Relaxed structures from a DFT study of SiHCH3 adsorbed on Si-terminated C54-TiSi2(111)

They can include metastable forms and reference structures, such as a clean host or a free molecule. Learned potentials proposed many of the starting structures, and made any amorphous part.

A slab (CH4Si49Ti24), relaxed in rev-vdW-DF2 with the first 30 atoms held:
78
Lattice="11.8869 0 0 -3.2621 11.4608 0 0 0 25" pbc="T T F"
Si 0.07 2.651 6
Si 6.014 2.651 6
Si 2.945 6.471 6
Si 8.889 6.471 6
Si -0.123 10.292 6
Si 5.82 10.292 6
Si 3.042 1.896 6.934
Si 8.986 1.896 6.934
Si -0.026 5.716 6.934
Si 5.917 5.716 6.934
Si 2.849 9.536 6.934
Si 8.792 9.536 6.934
Ti 5.072 0.384 7.256
Ti 11.016 0.384 7.256
Ti 2.004 4.204 7.256
Ti 7.947 4.204 7.256
Ti -1.065 8.024 7.256
Ti 4.879 8.024 7.256
Ti -0.968 3.448 8.19
Ti 4.975 3.448 8.19
Ti 1.907 7.269 8.19
Ti 7.85 7.269 8.19
Ti -1.162 11.089 8.19
Ti 4.782 11.089 8.19
Si 1.062 1.936 8.512
Si 7.005 1.936 8.512
Si 3.937 5.757 8.512
Si 9.88 5.757 8.512
Si 0.868 9.577 8.512
Si 6.812 9.577 8.512
Si 4.003 1.213 9.45
Si 9.945 1.23 9.455
Si 0.925 5.029 9.457
Si 6.865 5.031 9.453
Si -2.14 8.847 9.459
Si 3.802 8.846 9.459
Si 2.922 3.45 9.743
Si 8.856 3.456 9.71
Si -0.145 7.273 9.728
Si 5.787 7.266 9.729
Si 2.735 11.093 9.732
Si 8.662 11.098 9.738
Si 5.892 2.693 10.537
Si 2.821 6.512 10.54
Si 8.764 6.515 10.539
Si -0.217 10.335 10.512
Si 5.699 10.345 10.538
Si -0.036 2.701 10.624
Ti 2.022 1.166 11.105
Ti 7.943 1.188 11.13
Ti -1.089 5.011 11.105
Ti 4.869 4.995 11.13
Ti 1.802 8.819 11.131
Ti 7.735 8.815 11.104
Ti 10.899 0.445 11.932
Ti 4.932 0.457 11.885
Ti 1.846 4.252 11.905
Ti 7.813 4.259 11.886
Ti -1.198 8.079 11.898
Ti 4.735 8.087 11.899
Si 9.812 2.766 12.23
Si 0.747 6.56 12.25
Si 3.779 2.737 12.303
Si 6.691 6.567 12.256
Si 3.619 10.394 12.265
Si -2.374 10.325 12.353
Si 6.127 2.629 12.891
Si 3.081 6.413 12.899
Si 9.026 6.433 12.9
Si 0.008 10.25 12.859
Si 5.959 10.25 12.892
Si 0.229 2.591 13.064
Si 0.349 0.451 14.227
H 1.785 0.611 14.631
H 10.191 0.455 15.667
C 11.229 0.116 15.791
H 7.95 10.494 15.99
H 11.68 0.623 16.657

A slab (CH4Si49Ti24), relaxed in rev-vdW-DF2 with the first 30 atoms held:
78
Lattice="11.8869 0 0 -3.2621 11.4608 0 0 0 25" pbc="T T F"
Si 0.07 2.651 6
Si 6.014 2.651 6
Si 2.945 6.471 6
Si 8.889 6.471 6
Si -0.123 10.292 6
Si 5.82 10.292 6
Si 3.042 1.896 6.934
Si 8.986 1.896 6.934
Si -0.026 5.716 6.934
Si 5.917 5.716 6.934
Si 2.849 9.536 6.934
Si 8.792 9.536 6.934
Ti 5.072 0.384 7.256
Ti 11.016 0.384 7.256
Ti 2.004 4.204 7.256
Ti 7.947 4.204 7.256
Ti -1.065 8.024 7.256
Ti 4.879 8.024 7.256
Ti -0.968 3.448 8.19
Ti 4.975 3.448 8.19
Ti 1.907 7.269 8.19
Ti 7.85 7.269 8.19
Ti -1.162 11.089 8.19
Ti 4.782 11.089 8.19
Si 1.062 1.936 8.512
Si 7.005 1.936 8.512
Si 3.937 5.757 8.512
Si 9.88 5.757 8.512
Si 0.868 9.577 8.512
Si 6.812 9.577 8.512
Si 0.934 5.027 9.449
Si 3.778 8.874 9.441
Si 3.989 1.209 9.451
Si 9.941 1.21 9.461
Si 6.868 5.027 9.45
Si -2.129 8.855 9.468
Si 2.911 3.447 9.721
Si 8.865 3.453 9.728
Si -0.143 7.268 9.736
Si 5.772 7.295 9.721
Si 2.724 11.107 9.732
Si 8.686 11.084 9.739
Si -0.049 2.697 10.539
Si 5.885 2.691 10.543
Si 2.822 6.532 10.536
Si -0.245 10.334 10.541
Si 8.796 6.548 10.561
Si 5.702 10.327 10.58
Ti 1.992 1.178 11.125
Ti 7.93 1.203 11.135
Ti -1.067 5 11.105
Ti 4.843 4.988 11.098
Ti 1.798 8.823 11.143
Ti 7.738 8.824 11.206
Ti 4.914 0.446 11.886
Ti 10.917 0.503 11.861
Ti 7.832 4.235 11.906
Ti 1.866 4.271 11.887
Ti -1.201 8.094 11.894
Ti 4.727 8.077 11.965
Si 6.746 6.473 12.071
Si 3.817 2.75 12.252
Si 9.779 2.756 12.258
Si 0.728 6.565 12.268
Si -2.353 10.387 12.311
Si 3.604 10.404 12.274
Si 0.231 2.631 12.904
Si 6.149 2.605 12.904
Si 3.059 6.407 12.889
Si 9.095 6.367 12.936
Si -0.016 10.266 12.899
Si 5.899 10.544 12.983
Si 6.681 8.339 13.637
H 5.138 7.828 13.81
C 7.225 8.26 15.437
H 8.245 8.659 15.533
H 7.216 7.217 15.782
H 6.542 8.852 16.062

A slab (CH4Si49Ti24), relaxed in rev-vdW-DF2 with the first 30 atoms held:
78
Lattice="11.8869 0 0 -3.2621 11.4608 0 0 0 25" pbc="T T F"
Si 0.07 2.651 6
Si 6.014 2.651 6
Si 2.945 6.471 6
Si 8.889 6.471 6
Si -0.123 10.292 6
Si 5.82 10.292 6
Si 3.042 1.896 6.934
Si 8.986 1.896 6.934
Si -0.026 5.716 6.934
Si 5.917 5.716 6.934
Si 2.849 9.536 6.934
Si 8.792 9.536 6.934
Ti 5.072 0.384 7.256
Ti 11.016 0.384 7.256
Ti 2.004 4.204 7.256
Ti 7.947 4.204 7.256
Ti -1.065 8.024 7.256
Ti 4.879 8.024 7.256
Ti -0.968 3.448 8.19
Ti 4.975 3.448 8.19
Ti 1.907 7.269 8.19
Ti 7.85 7.269 8.19
Ti -1.162 11.089 8.19
Ti 4.782 11.089 8.19
Si 1.062 1.936 8.512
Si 7.005 1.936 8.512
Si 3.937 5.757 8.512
Si 9.88 5.757 8.512
Si 0.868 9.577 8.512
Si 6.812 9.577 8.512
Si 3.993 1.209 9.457
Si 9.933 1.211 9.454
Si 0.928 5.027 9.459
Si 6.871 5.026 9.458
Si -2.136 8.87 9.455
Si 3.81 8.854 9.45
Si 8.856 3.446 9.729
Si 2.924 3.453 9.728
Si -0.156 7.277 9.738
Si 5.804 7.273 9.732
Si 2.728 11.091 9.744
Si 8.663 11.096 9.71
Si -0.054 2.695 10.539
Si 5.89 2.692 10.54
Si 2.852 6.515 10.513
Si 8.768 6.525 10.538
Si 5.698 10.334 10.537
Si -0.23 10.342 10.624
Ti 1.98 1.191 11.105
Ti 7.937 1.175 11.13
Ti -1.083 4.995 11.104
Ti 4.871 4.998 11.131
Ti 1.828 8.807 11.105
Ti 7.749 8.829 11.13
Ti 4.914 0.432 11.906
Ti 10.882 0.439 11.886
Ti 1.871 4.259 11.898
Ti 7.804 4.267 11.899
Ti -1.182 8.085 11.932
Ti 4.739 8.098 11.885
Si 3.815 2.74 12.25
Si -2.269 10.407 12.228
Si 9.76 2.747 12.257
Si 6.687 6.574 12.266
Si 3.586 10.377 12.303
Si 0.696 6.505 12.352
Si 0.208 2.614 12.9
Si 6.15 2.593 12.899
Si 3.077 6.43 12.859
Si 9.027 6.43 12.892
Si 5.934 10.269 12.891
Si 0.035 10.232 13.064
Si 0.156 8.091 14.227
H 1.592 8.254 14.629
H -1.889 8.069 15.668
C -0.846 7.748 15.793
H -0.844 6.665 15.996
H -0.402 8.265 16.656

A slab (CH4Si49Ti24), relaxed in rev-vdW-DF2 with the first 30 atoms held:
78
Lattice="11.8869 0 0 -3.2621 11.4608 0 0 0 25" pbc="T T F"
Si 0.07 2.651 6
Si 6.014 2.651 6
Si 2.945 6.471 6
Si 8.889 6.471 6
Si -0.123 10.292 6
Si 5.82 10.292 6
Si 3.042 1.896 6.934
Si 8.986 1.896 6.934
Si -0.026 5.716 6.934
Si 5.917 5.716 6.934
Si 2.849 9.536 6.934
Si 8.792 9.536 6.934
Ti 5.072 0.384 7.256
Ti 11.016 0.384 7.256
Ti 2.004 4.204 7.256
Ti 7.947 4.204 7.256
Ti -1.065 8.024 7.256
Ti 4.879 8.024 7.256
Ti -0.968 3.448 8.19
Ti 4.975 3.448 8.19
Ti 1.907 7.269 8.19
Ti 7.85 7.269 8.19
Ti -1.162 11.089 8.19
Ti 4.782 11.089 8.19
Si 1.062 1.936 8.512
Si 7.005 1.936 8.512
Si 3.937 5.757 8.512
Si 9.88 5.757 8.512
Si 0.868 9.577 8.512
Si 6.812 9.577 8.512
Si 6.855 5.049 9.44
Si 3.982 1.205 9.454
Si 9.95 1.209 9.46
Si 0.925 5.034 9.456
Si -2.144 8.849 9.458
Si 3.798 8.852 9.457
Si 8.838 3.443 9.714
Si 2.927 3.46 9.728
Si -0.149 7.279 9.73
Si 5.79 7.285 9.733
Si 2.718 11.092 9.728
Si 8.677 11.096 9.738
Si -0.015 2.712 10.52
Si 2.824 6.525 10.542
Si 8.764 6.51 10.53
Si -0.254 10.338 10.542
Si 5.706 10.332 10.54
Si 5.899 2.704 10.563
Ti 1.992 1.185 11.146
Ti 7.93 1.166 11.088
Ti -1.076 4.995 11.128
Ti 4.869 5.004 11.14
Ti 1.797 8.828 11.125
Ti 7.739 8.816 11.137
Ti 4.918 0.446 11.897
Ti 10.879 0.455 11.896
Ti 1.861 4.284 11.883
Ti 7.807 4.271 11.895
Ti -1.208 8.091 11.893
Ti 4.73 8.096 11.898
Si 9.716 2.738 12.301
Si 3.819 2.773 12.257
Si 0.732 6.576 12.268
Si 6.67 6.565 12.26
Si -2.334 10.386 12.266
Si 3.611 10.398 12.254
Si 6.118 2.54 12.926
Si 0.167 2.646 12.881
Si 3.069 6.443 12.901
Si 9.005 6.457 12.882
Si 0.006 10.249 12.905
Si 5.94 10.283 12.9
Si 8.088 3.205 14.237
H 8.294 1.786 14.694
H 7.55 5.219 15.63
C 8.104 4.284 15.788
H 9.146 4.541 16.037
H 7.671 3.739 16.64

A slab (CH4Si49Ti24), relaxed in rev-vdW-DF2 with the first 30 atoms held:
78
Lattice="11.8869 0 0 -3.2621 11.4608 0 0 0 25" pbc="T T F"
Si 0.07 2.651 6
Si 6.014 2.651 6
Si 2.945 6.471 6
Si 8.889 6.471 6
Si -0.123 10.292 6
Si 5.82 10.292 6
Si 3.042 1.896 6.934
Si 8.986 1.896 6.934
Si -0.026 5.716 6.934
Si 5.917 5.716 6.934
Si 2.849 9.536 6.934
Si 8.792 9.536 6.934
Ti 5.072 0.384 7.256
Ti 11.016 0.384 7.256
Ti 2.004 4.204 7.256
Ti 7.947 4.204 7.256
Ti -1.065 8.024 7.256
Ti 4.879 8.024 7.256
Ti -0.968 3.448 8.19
Ti 4.975 3.448 8.19
Ti 1.907 7.269 8.19
Ti 7.85 7.269 8.19
Ti -1.162 11.089 8.19
Ti 4.782 11.089 8.19
Si 1.062 1.936 8.512
Si 7.005 1.936 8.512
Si 3.937 5.757 8.512
Si 9.88 5.757 8.512
Si 0.868 9.577 8.512
Si 6.812 9.577 8.512
Si 6.894 5.036 9.447
Si 3.989 1.213 9.451
Si 9.945 1.203 9.452
Si 0.93 5.041 9.456
Si -2.149 8.852 9.458
Si 3.792 8.858 9.472
Si 8.866 3.443 9.729
Si 2.91 3.461 9.703
Si -0.16 7.289 9.712
Si 5.806 7.265 9.749
Si 2.722 11.102 9.726
Si 8.674 11.095 9.731
Si 5.904 2.7 10.534
Si 8.772 6.525 10.547
Si -0.243 10.336 10.548
Si 5.699 10.341 10.527
Si -0.076 2.687 10.55
Si 2.841 6.539 10.604
Ti 1.98 1.179 11.117
Ti 7.941 1.199 11.102
Ti -1.08 5.002 11.134
Ti 4.898 5.001 11.097
Ti 7.738 8.823 11.142
Ti 1.799 8.833 11.176
Ti 10.87 0.442 11.885
Ti 4.927 0.464 11.888
Ti 1.821 4.182 11.882
Ti 7.815 4.272 11.89
Ti -1.196 8.079 11.897
Ti 4.7 8.051 11.973
Si 3.837 2.736 12.178
Si 0.864 6.557 12.152
Si 3.624 10.472 12.218
Si 9.762 2.748 12.254
Si 6.683 6.553 12.303
Si -2.334 10.38 12.265
Si 0.198 2.547 12.925
Si 6.163 2.62 12.899
Si 9.028 6.43 12.906
Si -0.011 10.297 12.91
Si 5.943 10.278 12.884
Si 3.29 5.833 13.007
Si 2.736 8.059 13.574
H 4.348 8.324 13.803
C 2.163 8.45 15.325
H 1.125 8.119 15.466
H 2.211 9.537 15.491
H 2.81 7.947 16.058
